Relaxed crystal structures

NdBiO2Cl2 (P4mm), relaxed in r2SCANh:
{"group": "P4mm", "cell": {"a": 3.964, "c": 7.088}, "sites": [["Nd", "1a", 0, 0, 0], ["Bi", "1b", 0.5, 0.5, 0.3452], ["O", "2c", 0.5, 0, 0.1849], ["Cl", "1a", 0, 0, 0.5671], ["Cl", "1b", 0.5, 0.5, 0.8392]]}

CsK(ClO4)2 (R-3m), relaxed in r2SCANh:
{"group": "R-3m", "cell": {"a": 5.716, "c": 21.771}, "sites": [["Cs", "3a", 0, 0, 0], ["K", "3b", 0, 0, 0.5], ["Cl", "6c", 0, 0, 0.2344], ["O", "6c", 0, 0, 0.1683], ["O", "18h", 0.1371, 0.8629, 0.2569]]}

CsK(ClO4)2 (P21/m), relaxed in r2SCANh:
{"group": "P2_1/m", "cell": {"a": 9.353, "b": 5.714, "c": 7.752, "beta": 90.14}, "sites": [["Cs", "2e", 0.1781, 0.25, 0.1607], ["K", "2e", 0.6772, 0.25, 0.3541], ["Cl", "2e", 0.0886, 0.25, 0.6801], ["Cl", "2e", 0.5541, 0.25, 0.7979], ["O", "2e", 0.9516, 0.25, 0.5965], ["O", "2e", 0.2023, 0.25, 0.5551], ["O", "4f", 0.102, 0.0439, 0.7872], ["O", "2e", 0.4188, 0.25, 0.8838], ["O", "2e", 0.6691, 0.25, 0.9216], ["O", "4f", 0.5655, 0.0448, 0.6891]]}

LiSO3Cl (C2/m), relaxed in r2SCANh:
{"group": "C2/m", "cell": {"a": 8.491, "b": 7.516, "c": 6.465, "beta": 92.51}, "sites": [["Li", "4g", 0, 0.1921, 0], ["S", "4i", 0.2945, 0, 0.211], ["Cl", "4i", 0.2675, 0, 0.5203], ["O", "4i", 0.1334, 0, 0.1228], ["O", "8j", 0.1225, 0.3382, 0.8297]]}

BaSbO2Cl (Cmcm), relaxed in r2SCANh:
{"group": "Cmcm", "cell": {"a": 5.869, "b": 12.919, "c": 5.525}, "sites": [["Ba", "4c", 0, 0.1278, 0.25], ["Sb", "4c", 0, 0.4313, 0.25], ["O", "8e", 0.2847, 0, 0], ["Cl", "4c", 0, 0.7517, 0.25]]}

Sr3Cu2O4Cl2 (I4/mmm), relaxed in r2SCANh:
{"group": "I4/mmm", "cell": {"a": 3.935, "c": 22.66}, "sites": [["Sr", "2a", 0, 0, 0], ["Sr", "4e", 0, 0, 0.1493], ["Cu", "4e", 0, 0, 0.425], ["O", "8g", 0, 0.5, 0.076], ["Cl", "4e", 0, 0, 0.2981]]}

TbSnO3Cl (C2/m), relaxed in r2SCANh:
{"group": "C2/m", "cell": {"a": 10.279, "b": 3.999, "c": 9.924, "beta": 108.01}, "sites": [["Tb", "4i", 0.2202, 0, 0.1973], ["Sn", "4i", 0.3818, 0, 0.5691], ["O", "4i", 0.1711, 0, 0.4322], ["O", "4i", 0.345, 0, 0.7556], ["O", "4i", 0.4132, 0, 0.3736], ["Cl", "4i", 0.1136, 0, 0.9019]]}
